Relaxed structures from a DFT study of an O vacancy near the interface of SiO2 on Si3N4

They can include metastable forms and reference structures, such as a clean host or a free molecule. Learned potentials proposed many of the starting structures, and made any amorphous part.

A periodic cell (H11N81O74Si97, charge +1, net moment 1 μB), relaxed in r2SCAN:
263
Lattice="11.3 0 0 0 11.3 0 0.0291 0.0511 25.4063" pbc="T T T"
O 6.283 10.183 0.141
Si 6.853 8.665 0.235
O 9.038 5.861 0.314
N 1.772 6.503 0.332
Si 3.191 9.764 0.322
O 10.479 10.616 0.308
N 10.686 7.888 0.381
Si 9.595 2.27 0.685
O 4.979 5.951 0.762
N 4.167 8.393 0.806
O 11.048 2.969 0.926
N 1.648 9.293 0.875
Si 1.118 2.038 1.051
Si 6.107 4.823 1.059
N 3.75 11.176 1.1
N 8.265 3.119 1.278
Si 3.454 3.851 1.307
Si 5.483 10.941 1.292
Si 9.996 6.625 1.381
N 6.237 1.069 1.62
O 2.532 2.556 1.64
N 5.066 3.538 1.702
N 9.231 0.886 1.817
N 6.617 7.997 1.815
Si 10.592 11.144 1.878
N 11.191 5.524 1.986
Si 1.51 6.153 1.957
Si 7.744 1.621 2.078
N 0.646 0.902 2.211
N 2.698 4.98 2.327
N 7.094 5.31 2.401
Si 5.013 8.437 2.371
Si 1.279 9.209 2.577
Si 5.488 2.189 2.725
Si 8.013 3.92 2.794
N 10.952 9.784 2.843
N 5.183 10.075 2.804
Si 7.375 6.947 2.941
N 9.133 7.117 2.876
H 10.239 9.069 2.947
Si 3.732 11.04 2.896
N 1.454 7.558 3.072
N 7.047 2.581 3.411
Si 10.961 4.625 3.44
H 3.602 6.903 3.457
N 2.357 10.198 3.514
N 4.278 1.29 3.635
N 0.861 3.434 3.727
N 9.472 3.852 3.723
N 4.388 7.494 3.677
Si 0.681 1.705 3.835
Si 2.366 4.254 3.844
H 9.691 1.853 4.093
N 10.439 1.284 4.458
Si 9.634 6.723 4.525
N 11.138 6 4.631
N 6.804 7.385 4.575
N 2.397 5.678 4.731
Si 1.318 6.925 4.724
N 1.929 1.147 4.912
N 3.409 3.53 4.993
Si 3.496 1.868 5.116
N 8.416 5.551 5.103
Si 1.864 10.719 5.106
H 7.379 2.462 5.216
Si 5.219 7.21 5.155
Si 9.007 4.014 5.449
N 0.298 10.405 5.679
Si 10.254 0.308 5.793
N 9.243 7.777 5.844
Si 7.763 6.84 5.919
N 8.039 2.705 5.966
Si 3.283 4.99 5.963
N 4.845 5.663 6.021
N 1.821 7.697 6.219
N 3.043 10.139 6.244
N 8.892 10.676 6.289
H 10.835 4.98 6.375
H 5.525 10.674 6.42
N 5.036 8.27 6.56
N 4.144 1.531 6.696
N 10.151 4.285 6.651
Si 3.325 8.518 6.803
Si 9.268 9.074 6.903
Si 4.254 11.125 6.975
N 10.709 0.841 7.331
N 2.251 5.158 7.378
Si 5.769 5.262 7.433
N 6.982 6.546 7.398
Si 0.331 10.627 7.388
Si 7.443 2.476 7.559
N 6.036 3.532 7.659
Si 1.794 6.784 7.747
N 7.671 9.151 7.763
Si 7.96 10.887 7.768
N 6.772 0.856 7.935
Si 6.302 8.126 7.862
N 10.734 9.275 7.965
Si 4.647 2.542 8.102
N 1.599 0.188 8.175
Si 10.224 3.777 8.245
N 0.558 3.14 8.283
N 3.133 7.681 8.333
Si 0.5 1.478 8.437
N 8.898 2.699 8.523
Si 1.929 4.048 8.637
N 4.19 10.829 8.707
N 3.235 3.072 8.901
N 4.875 5.531 8.852
N 0.554 6.939 8.956
N 8.85 11.16 9.219
Si 5.636 0.358 9.251
Si 0.208 8.593 9.319
Si 4.262 7 9.448
N 5.583 8.133 9.477
Si 2.57 10.941 9.456
Si 9.37 1.461 9.625
N 10.189 4.84 9.591
H 5.251 4.971 9.61
N 5.07 1.847 9.727
N 1.664 9.528 9.904
N 11.058 1.269 10.013
H 9.326 4.841 10.114
N 1.675 4.81 10.176
Si 0.213 5.719 10.208
N 6.431 10.638 10.329
Si 3.533 2.268 10.431
N 2.389 0.96 10.7
Si 8.019 11.163 10.704
N 10.863 8.672 10.911
Si 5.825 9.125 10.856
N 8.398 1.565 11.023
N 3.823 6.474 11.047
H 8.757 7.027 11.035
Si 0.625 0.848 11.412
Si 2.888 4.994 11.366
Si 1.13 9.198 11.498
N 3.611 3.433 11.742
N 11.126 6.226 11.846
Si 9.933 7.514 11.768
N 4.417 9.171 11.928
O 6.99 8.714 11.953
Si 3.718 7.625 12.324
N 0.899 10.66 12.326
N 8.66 10.734 12.269
N 1.99 7.989 12.437
Si 9.04 1.148 12.53
N 10.736 1.569 12.661
O 2.187 5.377 12.8
Si 1.105 6.577 12.947
O 5.516 4.682 12.987
Si 7.401 9.898 13.028
N 6.053 11.04 13.088
Si 4.439 3.475 13.296
N 9.569 8.122 13.329
Si 4.552 10.24 13.331
H 10.118 8.954 13.527
O 3.2 11.115 13.582
O 8.019 1.621 13.741
O 5.353 2.209 13.69
N 4.621 7.034 13.758
Si 5.949 5.919 13.931
O 7.414 6.678 13.902
Si 1.634 10.726 13.858
Si 6.48 1.12 14.008
Si 11.226 1.806 14.276
O 0.927 3.078 14.446
O 0.784 6.824 14.538
Si 8.381 7.861 14.527
O 3.454 3.64 14.636
O 0.843 0.525 14.728
O 1.45 9.39 14.727
N 7.54 9.37 14.679
N 4.796 9.532 14.911
Si 4.475 7.902 15.24
O 6.116 5.136 15.363
O 6.404 0.485 15.53
Si 2.138 3.243 15.519
Si 1.491 7.963 15.466
Si 6.253 10.134 15.628
O 3.016 7.587 15.836
O 9.116 7.598 15.952
O 2.348 1.822 16.346
O 5.601 7.409 16.331
O 1.54 4.339 16.611
Si 6.253 5.973 16.732
O 10.363 5.518 16.939
O 0.804 8.134 16.919
O 8.891 1.907 17.051
O 6.106 9.885 17.243
Si 9.248 6.658 17.257
O 7.736 6.054 17.393
O 0.056 0.84 17.5
Si 1.698 0.807 17.457
O 1.975 10.494 17.489
Si 0.281 4.677 17.594
O 5.344 5.185 17.779
Si 10.26 1.881 17.932
Si 1.223 9.166 18.109
O 10.909 3.295 18.154
Si 7.845 1.865 18.288
O 4.585 2.828 18.379
O 6.946 0.622 18.529
O 7.153 3.265 18.552
Si 5.838 10.744 18.577
Si 5.677 3.964 18.75
O 9.668 7.41 18.651
O 11.092 9.626 18.729
O 4.438 0.214 18.765
O 2.243 1.47 18.838
O 0.716 5.408 18.954
Si 3.811 1.65 19.185
O 2.118 8.389 19.231
O 9.245 1.486 19.336
Si 9.984 8.749 19.526
O 8.568 9.505 19.707
O 6.055 9.882 19.928
O 5.728 4.623 20.207
O 3.874 6.586 20.233
Si 0.825 5.102 20.546
Si 2.574 7.519 20.54
O 3.953 2.147 20.71
O 1.894 3.886 20.681
Si 7.417 9.855 20.801
Si 9.119 1.002 21.034
O 10.589 8.693 21.045
Si 4.861 5.643 21.127
O 1.405 6.518 21.097
O 7.776 0.118 21.245
O 10.71 4.649 21.255
O 10.349 0.051 21.392
Si 3.145 3.29 21.532
O 9.08 2.475 21.665
O 2.983 8.531 21.743
O 4.014 4.574 22.016
O 5.846 6.583 21.962
O 7.296 8.804 22.022
Si 10.872 9.944 22.076
O 1.142 10.264 22.295
Si 10.054 3.615 22.356
O 2.611 2.489 22.798
O 11.245 2.715 22.949
Si 6.83 7.472 22.885
Si 2.216 9.249 22.968
O 8.115 6.56 23.281
O 10.119 9.571 23.448
O 9.208 4.303 23.548
Si 1.359 2.966 23.674
O 1.41 4.647 23.728
O 1.273 8.198 23.775
O 3.649 6.578 23.983
O 3.209 9.895 24.075
Si 8.311 5.377 24.394
N 6.087 7.834 24.377
Si 2.51 5.535 24.565
H 9.503 1.849 24.712
O 1.439 1.895 24.884
O 6.897 4.8 24.982
Si 9.94 9.307 25.048
Si 4.68 7.201 25.118
O 3.32 4.263 25.162
O 8.415 8.917 25.276
Si 1.052 8.023 25.37

A periodic cell (H11N81O74Si97, charge +2), relaxed in HSE06:
263
Lattice="11.3 0 0 0 11.3 0 0.0291 0.0511 25.4063" pbc="T T T"
O 6.317 10.195 0.138
Si 6.87 8.674 0.241
O 9.062 5.876 0.317
N 1.801 6.524 0.347
Si 3.217 9.782 0.315
O 10.488 10.625 0.317
N 10.715 7.904 0.396
Si 9.629 2.288 0.702
O 4.995 5.967 0.784
N 4.197 8.418 0.809
N 1.676 9.31 0.874
O 11.074 2.994 0.955
Si 1.143 2.067 1.068
Si 6.125 4.839 1.07
N 3.784 11.196 1.086
N 8.289 3.131 1.28
Si 3.477 3.874 1.323
Si 5.514 10.956 1.281
Si 10.022 6.636 1.379
N 6.267 1.083 1.619
O 2.553 2.584 1.665
N 5.089 3.557 1.714
N 9.265 0.911 1.834
N 6.635 8.01 1.825
Si 10.618 11.161 1.877
N 11.221 5.547 1.994
Si 1.536 6.178 1.97
Si 7.773 1.636 2.077
N 0.673 0.919 2.216
N 2.722 5.004 2.344
N 7.118 5.322 2.408
Si 5.039 8.464 2.374
Si 1.304 9.231 2.568
Si 5.521 2.204 2.716
Si 8.037 3.931 2.792
N 10.981 9.803 2.843
N 5.209 10.102 2.797
Si 7.399 6.956 2.936
N 9.155 7.121 2.875
H 10.273 9.083 2.932
Si 3.76 11.066 2.871
N 1.481 7.584 3.084
N 7.076 2.591 3.414
Si 10.991 4.637 3.435
H 3.619 6.949 3.473
N 2.389 10.225 3.488
N 4.303 1.312 3.621
N 0.886 3.448 3.736
N 9.503 3.862 3.713
N 4.414 7.528 3.691
Si 0.713 1.719 3.829
Si 2.384 4.273 3.853
H 9.719 1.837 4.082
N 10.477 1.295 4.465
Si 9.655 6.714 4.508
N 11.167 6.012 4.634
N 6.835 7.385 4.576
N 2.42 5.7 4.741
Si 1.341 6.945 4.724
N 1.963 1.162 4.909
N 3.417 3.55 5.015
Si 3.527 1.888 5.093
N 8.445 5.542 5.104
Si 1.915 10.735 5.075
H 7.426 2.452 5.227
Si 5.254 7.216 5.152
Si 9.048 4.006 5.432
N 0.35 10.391 5.648
Si 10.3 0.293 5.771
N 9.266 7.768 5.827
Si 7.792 6.833 5.91
N 8.095 2.695 5.966
Si 3.311 5.017 5.966
N 4.88 5.672 6.016
N 1.864 7.717 6.231
N 3.125 10.147 6.185
H 5.669 10.7 6.171
H 10.864 4.98 6.35
N 8.945 10.669 6.294
N 4.234 1.523 6.648
N 10.201 4.266 6.626
N 5.074 8.269 6.576
Si 3.369 8.54 6.791
Si 4.422 11.108 6.809
Si 9.285 9.062 6.87
N 10.761 0.803 7.323
Si 0.379 10.6 7.342
N 2.288 5.202 7.394
Si 5.816 5.262 7.415
N 7.02 6.547 7.394
Si 7.526 2.466 7.563
N 6.109 3.534 7.655
Si 1.83 6.827 7.759
N 7.718 9.147 7.764
Si 8.054 10.874 7.8
N 6.863 0.837 7.913
Si 6.345 8.119 7.863
N 10.754 9.271 7.937
Si 4.711 2.537 8.048
N 1.682 0.163 8.086
Si 10.282 3.753 8.213
N 0.617 3.122 8.255
Si 0.57 1.464 8.379
N 3.14 7.767 8.374
N 8.998 2.644 8.529
N 4.363 10.75 8.537
Si 1.973 4.054 8.614
N 4.897 5.537 8.817
N 3.289 3.072 8.866
N 0.6 6.994 8.991
Si 5.732 0.339 9.189
Si 2.792 10.89 9.236
Si 0.146 8.612 9.317
N 8.916 11.123 9.279
Si 4.292 7 9.431
N 10.222 4.856 9.527
N 5.625 8.113 9.48
N 5.126 1.818 9.645
H 5.262 4.982 9.581
Si 9.462 1.421 9.677
N 11.195 1.202 10.016
N 1.541 9.776 9.969
N 1.675 4.81 10.138
H 9.362 4.822 10.054
Si 0.223 5.724 10.183
N 6.454 10.632 10.324
Si 3.619 2.241 10.365
N 2.656 0.781 10.53
Si 8.031 11.178 10.747
Si 1.018 0.264 10.854
N 10.847 8.654 10.923
Si 5.846 9.115 10.851
N 8.397 1.577 11.001
N 3.829 6.422 11.015
H 8.747 6.997 10.984
Si 2.876 4.958 11.326
Si 1.101 9.121 11.551
N 3.547 3.374 11.71
N 11.112 6.214 11.822
Si 9.894 7.477 11.764
N 4.405 9.094 11.892
O 6.997 8.727 11.957
Si 3.734 7.549 12.302
N 0.852 10.651 12.297
N 1.996 7.941 12.419
N 8.549 10.836 12.375
Si 8.75 1.292 12.64
O 2.166 5.342 12.759
Si 1.082 6.535 12.931
N 10.175 1.954 13.093
O 5.424 4.556 13.058
Si 7.323 9.911 13.062
N 5.93 10.985 13.079
Si 4.266 3.424 13.33
N 9.489 8.103 13.302
Si 4.481 10.14 13.309
H 10.021 8.94 13.512
O 3.138 11.027 13.538
O 7.589 1.768 13.69
N 4.585 6.949 13.741
O 4.96 2.051 13.76
Si 1.578 10.732 13.823
Si 5.907 5.827 13.943
O 7.352 6.619 13.869
Si 6.19 1.071 14.032
Si 0.028 1.918 14.127
O 0.722 6.834 14.495
Si 8.301 7.814 14.504
O 0.867 0.65 14.607
O 3.265 3.674 14.648
N 7.449 9.32 14.689
O 1.282 9.424 14.698
O 0.708 3.192 14.761
N 4.713 9.45 14.887
Si 4.408 7.825 15.213
O 6.104 5.089 15.384
Si 1.404 7.984 15.436
O 6.229 0.41 15.534
Si 6.147 10.061 15.638
Si 2.067 3.292 15.68
O 2.922 7.573 15.752
O 9.058 7.534 15.912
O 5.512 7.348 16.321
O 2.289 1.838 16.418
Si 6.209 5.941 16.747
O 1.552 4.396 16.777
O 0.773 8.156 16.906
O 10.323 5.516 16.996
O 8.91 1.94 17.086
Si 9.193 6.658 17.264
O 6 9.824 17.25
O 7.682 6.061 17.413
Si 1.67 0.81 17.54
O 0.033 0.874 17.54
O 1.939 10.502 17.506
Si 0.238 4.715 17.7
O 5.305 5.146 17.782
Si 10.245 1.907 18.019
Si 1.2 9.159 18.121
O 10.901 3.314 18.246
Si 7.827 1.838 18.29
O 6.968 0.556 18.441
O 4.537 2.825 18.409
O 7.104 3.214 18.572
O 9.607 7.448 18.632
Si 5.82 10.721 18.577
O 11.075 9.62 18.738
O 4.446 0.225 18.8
Si 5.645 3.944 18.772
O 2.232 1.441 18.915
O 0.643 5.47 19.044
Si 3.804 1.642 19.238
O 2.103 8.375 19.226
O 9.21 1.487 19.368
Si 9.954 8.761 19.535
O 8.555 9.534 19.726
O 6.048 9.883 19.936
O 5.724 4.635 20.208
O 3.881 6.609 20.248
Si 0.821 5.134 20.621
Si 2.58 7.538 20.554
O 3.956 2.162 20.748
O 1.895 3.918 20.708
Si 7.402 9.869 20.82
O 10.567 8.697 21.049
Si 9.097 1.006 21.075
Si 4.869 5.661 21.134
O 1.427 6.543 21.15
O 7.745 0.137 21.262
O 10.715 4.673 21.324
O 10.319 0.045 21.418
Si 3.147 3.316 21.556
O 9.094 2.48 21.695
O 2.987 8.574 21.733
O 4.024 4.595 22.023
O 5.861 6.592 21.964
O 7.293 8.814 22.033
Si 10.86 9.939 22.087
O 1.128 10.267 22.296
Si 10.057 3.62 22.399
O 2.615 2.513 22.817
Si 6.841 7.476 22.892
O 11.253 2.731 22.991
Si 2.22 9.272 22.969
O 8.122 6.562 23.287
O 10.125 9.563 23.464
O 9.2 4.299 23.58
Si 1.371 2.99 23.7
O 1.43 4.667 23.753
O 1.296 8.213 23.783
O 3.672 6.59 24.003
O 3.216 9.918 24.071
Si 8.32 5.39 24.408
N 6.107 7.838 24.388
Si 2.534 5.552 24.583
H 9.551 1.858 24.732
O 1.463 1.923 24.908
O 6.91 4.819 25.001
Si 4.702 7.212 25.133
Si 9.956 9.312 25.063
O 3.337 4.279 25.181
O 8.438 8.912 25.306
Si 1.079 8.039 25.375

A periodic cell (H11N81O74Si97, charge +1, net moment 1 μB), relaxed in HSE06:
263
Lattice="11.3 0 0 0 11.3 0 0.0291 0.0511 25.4063" pbc="T T T"
O 6.31 10.181 0.145
Si 6.869 8.661 0.239
O 9.076 5.858 0.307
N 1.798 6.511 0.349
Si 3.219 9.763 0.324
O 10.486 10.613 0.33
N 10.711 7.893 0.4
Si 9.627 2.273 0.716
O 5.005 5.944 0.774
N 4.198 8.396 0.811
N 1.677 9.298 0.885
O 11.071 2.981 0.962
Si 1.141 2.055 1.074
Si 6.136 4.819 1.072
N 3.782 11.174 1.102
N 8.289 3.117 1.296
Si 3.482 3.857 1.318
Si 5.513 10.938 1.296
Si 10.022 6.622 1.385
N 6.27 1.064 1.633
O 2.558 2.565 1.656
N 5.093 3.537 1.711
N 9.264 0.897 1.846
N 6.638 7.992 1.82
Si 10.62 11.149 1.894
N 11.22 5.532 2
Si 1.536 6.162 1.973
Si 7.773 1.623 2.095
N 0.673 0.909 2.226
N 2.723 4.986 2.333
N 7.122 5.309 2.41
Si 5.042 8.441 2.378
Si 1.31 9.219 2.586
Si 5.519 2.188 2.728
Si 8.038 3.92 2.809
N 5.21 10.078 2.806
Si 7.403 6.945 2.944
N 9.159 7.113 2.876
H 10.276 9.071 2.948
N 10.986 9.79 2.856
Si 3.761 11.045 2.895
N 1.485 7.567 3.082
N 7.073 2.58 3.424
Si 10.99 4.632 3.452
H 3.632 6.913 3.476
N 2.387 10.208 3.52
N 4.31 1.291 3.634
N 0.887 3.439 3.735
N 9.5 3.858 3.732
N 4.419 7.505 3.69
Si 0.712 1.709 3.848
Si 2.39 4.255 3.846
H 9.731 1.87 4.132
N 10.477 1.296 4.489
Si 9.661 6.724 4.522
N 11.169 6.008 4.638
N 6.837 7.387 4.572
N 2.428 5.681 4.729
Si 1.352 6.93 4.726
N 1.97 1.157 4.914
N 3.442 3.538 4.99
Si 3.534 1.876 5.11
N 8.447 5.556 5.108
Si 1.903 10.732 5.114
H 7.428 2.45 5.245
Si 5.258 7.217 5.162
Si 9.041 4.019 5.457
N 0.34 10.429 5.695
Si 10.296 0.323 5.826
N 9.267 7.789 5.832
Si 7.795 6.851 5.915
N 8.094 2.701 5.983
Si 3.323 4.998 5.956
N 4.884 5.671 6.019
N 1.87 7.701 6.215
N 3.088 10.148 6.243
H 5.597 10.693 6.343
N 8.941 10.685 6.328
H 10.852 5 6.385
N 5.083 8.283 6.562
N 4.204 1.536 6.68
N 10.183 4.29 6.654
Si 3.37 8.525 6.799
Si 9.303 9.076 6.902
Si 4.335 11.126 6.932
N 10.739 0.829 7.381
N 2.295 5.161 7.368
Si 5.818 5.268 7.425
N 7.018 6.56 7.392
Si 0.367 10.628 7.402
Si 7.509 2.47 7.582
N 6.098 3.538 7.651
Si 1.842 6.784 7.736
N 7.726 9.156 7.791
Si 8.046 10.889 7.834
N 6.843 0.846 7.945
Si 6.347 8.136 7.867
N 10.769 9.268 7.952
Si 4.703 2.551 8.077
N 1.634 0.188 8.184
Si 10.268 3.765 8.24
N 0.603 3.13 8.262
N 3.178 7.68 8.322
Si 0.533 1.475 8.48
N 8.964 2.675 8.553
Si 1.965 4.047 8.618
N 4.27 10.811 8.655
N 4.928 5.532 8.843
N 3.29 3.089 8.886
N 0.589 6.935 8.927
Si 5.691 0.359 9.23
Si 0.244 8.582 9.293
N 8.911 11.167 9.311
Si 4.303 6.995 9.433
Si 2.658 10.897 9.396
N 5.62 8.131 9.479
N 10.204 4.855 9.56
H 5.297 4.971 9.6
Si 9.436 1.477 9.72
N 5.135 1.859 9.687
N 1.713 9.506 9.87
N 11.145 1.323 10.103
N 1.677 4.81 10.144
H 9.375 4.778 10.128
Si 0.223 5.729 10.175
N 6.447 10.649 10.343
Si 3.618 2.277 10.396
N 2.571 0.896 10.63
Si 8.02 11.201 10.766
N 10.886 8.669 10.877
Si 5.841 9.128 10.857
N 8.356 1.612 11.039
N 3.827 6.447 11.014
H 8.762 7.05 10.978
Si 2.876 4.99 11.331
Si 0.945 0.909 11.372
Si 1.147 9.197 11.456
N 3.574 3.43 11.725
Si 9.927 7.53 11.732
N 11.12 6.239 11.808
N 4.415 9.106 11.904
O 7.003 8.747 11.96
N 0.892 10.674 12.245
Si 3.711 7.572 12.301
N 1.994 7.997 12.436
N 8.539 10.868 12.398
Si 8.694 1.315 12.672
O 2.175 5.395 12.759
Si 1.084 6.586 12.916
O 5.508 4.57 13.04
Si 7.32 9.923 13.072
N 5.925 10.989 13.106
N 10.08 2.066 13.193
Si 4.32 3.47 13.323
N 9.512 8.149 13.283
Si 4.475 10.135 13.325
H 10.061 8.972 13.507
Si 0.355 1.909 13.564
O 3.133 10.999 13.581
O 4.96 2.062 13.733
N 4.596 6.951 13.735
O 7.571 1.777 13.756
O 7.382 6.654 13.849
Si 1.552 10.709 13.809
Si 5.942 5.857 13.925
Si 6.163 1.072 14.062
O 0.925 3.177 14.372
O 0.81 0.65 14.512
O 0.697 6.839 14.487
Si 8.331 7.844 14.485
O 3.388 3.752 14.675
N 7.46 9.335 14.699
O 1.239 9.429 14.723
N 4.72 9.436 14.901
Si 4.396 7.814 15.21
O 6.154 5.122 15.369
Si 1.383 7.982 15.424
Si 2.068 3.279 15.511
O 6.191 0.411 15.563
Si 6.145 10.055 15.645
O 2.905 7.569 15.733
O 9.068 7.554 15.906
O 2.267 1.835 16.302
O 5.475 7.342 16.347
O 1.436 4.331 16.61
Si 6.208 5.951 16.743
O 0.771 8.14 16.911
O 10.279 5.508 16.969
O 8.863 1.861 17.051
Si 9.186 6.674 17.253
O 6.021 9.812 17.262
Si 1.666 0.816 17.433
O 7.668 6.108 17.432
O 0.03 0.841 17.488
O 1.945 10.503 17.461
Si 0.197 4.665 17.609
O 5.318 5.111 17.759
Si 10.224 1.857 17.94
Si 1.211 9.169 18.095
O 10.837 3.282 18.172
Si 7.819 1.812 18.287
O 4.589 2.779 18.4
O 6.921 0.566 18.49
O 7.142 3.214 18.572
O 9.631 7.447 18.626
Si 5.803 10.699 18.586
O 11.094 9.625 18.742
O 4.414 0.177 18.806
O 2.234 1.466 18.806
Si 5.672 3.922 18.756
O 0.664 5.388 18.957
Si 3.792 1.618 19.197
O 2.125 8.394 19.206
O 9.214 1.449 19.337
Si 9.971 8.76 19.526
O 8.563 9.522 19.719
O 6.048 9.86 19.944
O 5.729 4.624 20.192
O 3.884 6.602 20.233
Si 0.811 5.104 20.546
Si 2.575 7.529 20.522
O 3.91 2.128 20.717
O 1.88 3.892 20.686
Si 7.409 9.852 20.813
Si 9.108 0.99 21.043
O 10.572 8.694 21.048
Si 4.867 5.645 21.114
O 1.404 6.524 21.063
O 7.761 0.117 21.258
O 10.709 4.656 21.273
O 10.333 11.339 21.41
Si 3.131 3.294 21.531
O 9.1 2.466 21.663
O 2.967 8.537 21.733
O 4.015 4.573 21.989
O 5.855 6.571 21.96
O 7.298 8.794 22.026
Si 10.866 9.934 22.086
O 1.135 10.255 22.303
Si 10.059 3.612 22.363
O 2.61 2.509 22.811
Si 6.837 7.46 22.886
O 11.254 2.732 22.971
Si 2.218 9.248 22.972
O 8.119 6.549 23.284
O 9.203 4.293 23.547
O 10.133 9.564 23.467
Si 1.366 2.986 23.694
O 1.426 4.661 23.755
O 1.289 8.199 23.791
O 3.671 6.575 24.004
O 3.217 9.892 24.076
Si 8.328 5.374 24.4
N 6.105 7.827 24.382
Si 2.531 5.539 24.587
H 9.546 1.853 24.742
O 1.45 1.921 24.905
O 6.923 4.798 25
Si 4.704 7.194 25.133
Si 9.956 9.304 25.066
O 3.338 4.264 25.175
O 8.434 8.906 25.292
Si 1.076 8.029 25.386
